Relaxed surfaces of GaZn3N3 (P2/m)

Miller indices refer to the conventional cell with roughly a = 5.8 Å, b = 3.3 Å, c = 8.7 Å, beta = 103.0°. A slab's termination, or an adsorbate's site, needn't be the most stable one. Unless it was free, the lattice is the bulk crystal's, which may come from another functional.

A (001) slab (4 Ga, 12 N and 12 Zn atoms), relaxed in r2SCAN:
28
Lattice="3.2981 0 0 0 5.7605 0 0 0 29.2047" pbc="T T F"
Zn 1.649 3.822 7.117
Ga 0 0.986 7.2
N 1.649 0.032 7.306
N 0 2.838 7.369
Zn 0 2.915 9.381
Zn 1.649 5.681 9.359
N 0 0.907 10.264
N 1.649 3.842 10.384
Zn 1.649 1.844 11.204
Zn 0 4.831 11.33
N 1.649 1.856 13.192
Zn 1.649 3.793 13.357
N 0 4.861 13.405
Ga 0 1.011 13.687
Ga 0 4.75 15.518
N 0 0.9 15.799
Zn 1.649 1.968 15.848
N 1.649 3.904 16.013
Zn 0 0.929 17.874
Zn 1.649 3.917 18.001
N 1.649 1.918 18.821
N 0 4.854 18.941
Zn 1.649 0.08 19.846
Zn 0 2.846 19.823
N 0 2.923 21.836
N 1.649 5.728 21.899
Ga 0 4.774 22.005
Zn 1.649 1.938 22.087
